Relaxed structures from a DFT study of a free-standing (10-10) film of 6 cation layers cut from wurtzite (P63mc) GaN; 2×1 cell, with 1 H2O taken up on each face per 33 Å² cell

They can include metastable forms, forms that only their symmetry keeps from distorting, and reference structures, such as a clean host or a free molecule. Many lattices were held, and may come from another functional. Learned potentials proposed many of the starting structures, and made any amorphous part.

A film (24 Ga, 4 H, 24 N and 2 O atoms), relaxed in r2SCAN+rVV10:
54
Lattice="6.3693 0 0 0 5.1883 0 0 0 33.2" pbc="T T F"
H 1.44 0.45 6.991
H 1.469 4.044 7.382
N 1.468 4.986 7.771
N 3.154 1.95 9.249
Ga 0.13 0.013 9.279
Ga 3.027 0.082 9.259
O 0.024 1.905 9.421
N 4.782 4.554 9.954
Ga 4.716 2.586 10.085
Ga 1.659 2.579 10.219
N 1.587 4.501 10.333
Ga 4.779 0.013 11.927
N 4.783 1.969 11.966
Ga 1.593 0.002 12.104
N 1.591 1.943 12.062
Ga 3.202 2.592 12.926
Ga 6.357 2.597 12.922
N 3.228 4.548 12.922
N 6.329 4.552 12.925
Ga 3.202 0.006 14.763
Ga 6.354 0.009 14.764
N 3.19 1.959 14.767
N 6.366 1.961 14.766
Ga 1.593 2.599 15.683
Ga 4.779 2.602 15.682
N 1.594 4.557 15.668
N 4.778 4.551 15.69
Ga 1.593 0.005 17.518
Ga 4.776 0.008 17.519
N 1.592 1.963 17.533
N 4.777 1.958 17.51
Ga 3.201 2.603 18.437
Ga 6.353 2.601 18.438
N 3.189 4.556 18.434
N 6.365 4.554 18.433
Ga 3.198 0.004 20.278
N 3.225 1.959 20.276
N 6.327 1.956 20.279
Ga 6.352 5.187 20.274
Ga 1.592 2.598 21.097
N 1.594 4.539 21.139
N 4.771 4.565 21.235
Ga 4.775 2.608 21.274
N 1.599 1.909 22.868
Ga 1.527 5.176 22.981
Ga 4.839 5.183 23.116
N 4.773 1.961 23.247
O 3.161 4.502 23.781
Ga 3.055 2.609 23.921
Ga 0.158 2.679 23.942
N 0.032 4.546 23.951
N 1.717 2.395 25.43
H 1.717 1.453 25.819
H 1.745 3.048 26.209

A film (24 Ga, 4 H, 24 N and 2 O atoms), relaxed in r2SCAN+rVV10:
54
Lattice="6.3693 0 0 0 5.1883 0 0 0 33.5" pbc="T T F"
H 3.31 0.241 7.006
H 2.982 3.872 7.396
N 2.836 4.835 7.675
Ga 3.169 5.187 9.461
N 0.002 1.919 9.574
O 3.188 1.895 9.736
Ga 0.02 0.1 9.782
Ga 1.552 2.577 10.436
Ga 4.821 2.578 10.432
N 4.754 4.525 10.418
N 1.622 4.517 10.463
Ga 1.609 0.001 12.315
Ga 4.763 0.003 12.298
N 1.599 1.949 12.305
N 4.774 1.953 12.303
Ga 0.003 2.585 13.211
Ga 3.185 2.585 13.214
N 3.19 4.541 13.219
N 6.367 4.545 13.201
Ga 0.001 0.002 15.045
Ga 3.185 0.004 15.058
N 0.005 1.955 15.054
N 3.181 1.955 15.059
Ga 1.592 2.596 15.981
Ga 4.778 2.598 15.959
N 4.78 4.55 15.96
N 1.591 4.551 15.972
Ga 1.591 0.003 17.815
Ga 4.777 0.006 17.795
N 1.591 1.96 17.828
N 4.777 1.956 17.79
Ga 3.203 2.601 18.723
Ga 6.349 2.599 18.725
N 3.193 4.553 18.719
N 6.36 4.551 18.72
Ga 3.2 0.002 20.564
N 3.226 1.956 20.562
N 6.324 1.953 20.566
Ga 6.349 5.184 20.561
Ga 1.592 2.594 21.38
N 1.594 4.536 21.421
N 4.771 4.562 21.523
Ga 4.775 2.606 21.561
N 1.598 1.906 23.152
Ga 1.526 5.172 23.264
Ga 4.839 5.179 23.403
N 4.772 1.958 23.534
O 3.16 4.498 24.064
Ga 3.054 2.605 24.207
Ga 0.158 2.675 24.227
N 0.033 4.543 24.236
N 1.715 2.39 25.714
H 1.715 1.447 26.1
H 1.743 3.04 26.494

A film (24 Ga, 4 H, 24 N and 2 O atoms), relaxed in r2SCAN+rVV10:
54
Lattice="6.3693 0 0 0 5.1883 0 0 0 33.4" pbc="T T F"
H 0.017 4.972 7.007
O 6.323 4.38 7.759
H 6.357 2.334 8.515
Ga 6.358 5.187 9.399
N 3.178 1.943 9.459
N 6.361 1.936 9.461
Ga 3.179 0.135 9.717
Ga 1.621 2.595 10.305
Ga 4.733 2.595 10.31
N 1.567 4.54 10.35
N 4.787 4.54 10.359
Ga 1.57 0.014 12.209
Ga 4.784 0.014 12.216
N 1.573 1.963 12.182
N 4.781 1.963 12.188
Ga 3.175 2.594 13.092
Ga 6.365 2.597 13.107
N 3.175 4.554 13.102
N 6.364 4.551 13.121
Ga 3.175 0.007 14.944
N 3.174 1.961 14.94
Ga 6.366 0.009 14.959
N 6.368 1.961 14.952
Ga 1.588 2.6 15.874
Ga 4.769 2.601 15.851
N 1.588 4.555 15.873
N 4.768 4.553 15.856
Ga 1.587 0.004 17.714
Ga 4.768 0.005 17.692
N 1.586 1.96 17.722
N 4.769 1.956 17.682
Ga 3.197 2.6 18.619
Ga 6.342 2.598 18.618
N 3.187 4.552 18.619
N 6.353 4.551 18.616
N 3.22 1.953 20.459
N 6.318 1.95 20.46
Ga 3.194 5.187 20.463
Ga 6.343 5.181 20.457
Ga 1.585 2.591 21.276
N 1.587 4.533 21.319
N 4.765 4.558 21.421
Ga 4.769 2.602 21.458
N 1.592 1.902 23.048
Ga 1.521 5.167 23.162
Ga 4.833 5.175 23.301
N 4.767 1.953 23.431
O 3.155 4.493 23.963
Ga 3.048 2.6 24.103
Ga 0.153 2.671 24.125
N 0.027 4.538 24.135
N 1.709 2.381 25.61
H 1.708 1.437 25.993
H 1.737 3.028 26.393
